Relaxed structures: C2/m MnPS3(001) on P63/mmc MoSe2(0001)

1 cell of MnPS3(001) on 3 of MoSe2(0001), with [100] along [1-100]; the film is strained by −4.9% and −4.9% in the plane and +5.4% along its normal. The learned potential PET-MAD placed the film on the substrate, for up to three pairs of terminations. DFT then relaxed up to 6 Å on each side of the interface, with the rest of the substrate held and the rest of the film rigid, and the same atoms of each slab alone.

The interface (6 Mn, 12 Mo, 6 P, 18 S and 24 Se atoms), relaxed in r2SCAN+rVV10:
66
Lattice="0 5.733 0 -4.9649 -2.8665 0 0 0 57.6" pbc="T T F"
Se -4.96 0.955 7.112
Se -1.65 0.955 7.112
Se -3.305 3.822 7.112
Mo -4.962 -0.956 8.766
Mo -3.307 1.91 8.766
Mo -1.652 4.777 8.766
Se -4.963 0.954 10.415
Se -1.653 0.954 10.415
Se -3.308 3.821 10.415
Se -1.655 -0.956 13.7
Se -3.31 1.911 13.7
Se 0 1.911 13.7
Mo -3.31 -1.911 15.359
Mo -1.655 0.955 15.359
Mo 0 3.822 15.359
Se -1.655 -0.956 17.019
Se -3.31 1.911 17.019
Se 0 1.911 17.019
Se -3.31 -1.911 20.263
Se -1.655 0.955 20.263
Se 0 3.822 20.263
Mo -1.655 -0.956 21.922
Mo -3.31 1.911 21.922
Mo 0 1.911 21.922
Se -3.31 -1.911 23.581
Se -1.655 0.955 23.581
Se 0 3.822 23.581
Se -1.663 -0.955 26.84
Se -3.318 1.912 26.84
Se -0.008 1.911 26.84
Mo -3.318 -1.91 28.497
Mo -1.663 0.956 28.496
Mo -0.008 3.823 28.496
Se -1.663 -0.954 30.151
Se -3.318 1.911 30.151
Se -0.009 1.912 30.151
S -3.33 0.024 33.43
S -0.034 -0.002 33.428
S -1.662 2.865 33.429
P -3.331 -1.904 33.994
Mn -1.672 0.962 35.107
Mn -0.024 3.829 35.107
P -3.33 -1.901 36.222
S -1.661 -0.94 36.789
S -3.33 1.902 36.781
S -0.034 1.927 36.789
S -4.944 1.006 40.117
S -1.718 1.006 40.117
S -3.331 3.801 40.125
P -3.331 1.935 40.665
Mn -1.672 -0.929 41.821
Mn -0.025 1.938 41.821
P -3.331 1.94 42.977
S -3.331 0.075 43.516
S -4.944 2.87 43.525
S -1.718 2.87 43.525
S -4.944 -0.884 46.962
S -1.718 -0.884 46.962
S -3.331 1.91 46.971
P -3.331 0.045 47.51
Mn -0.025 0.047 48.666
Mn -1.672 2.914 48.666
P -3.331 0.05 49.822
S -3.331 -1.815 50.361
S -4.944 0.979 50.37
S -1.718 0.979 50.37

The strained slab of C2/m MnPS3(001) alone (6 Mn, 6 P and 18 S atoms), relaxed in r2SCAN+rVV10:
30
Lattice="0 5.733 0 -4.9649 -2.8665 0 0 0 30.24" pbc="T T F"
S -3.331 0.023 6.615
S -0.033 0 6.613
S -1.664 2.867 6.613
P -3.331 -1.903 7.183
Mn -1.673 0.962 8.293
Mn -0.024 3.829 8.293
P -3.331 -1.902 9.41
S -1.662 -0.94 9.978
S -3.331 1.902 9.972
S -0.035 1.927 9.978
S -4.944 1.007 13.416
S -1.718 1.007 13.416
S -3.331 3.802 13.425
P -3.331 1.936 13.964
Mn -1.672 -0.928 15.12
Mn -0.025 1.939 15.12
P -3.331 1.942 16.276
S -3.331 0.076 16.815
S -4.944 2.871 16.824
S -1.718 2.871 16.824
S -4.944 -0.883 20.262
S -1.718 -0.883 20.262
S -3.331 1.911 20.27
P -3.331 0.046 20.809
Mn -0.025 0.049 21.965
Mn -1.672 2.915 21.965
P -3.331 0.051 23.121
S -3.331 -1.814 23.661
S -4.944 0.98 23.669
S -1.718 0.98 23.669
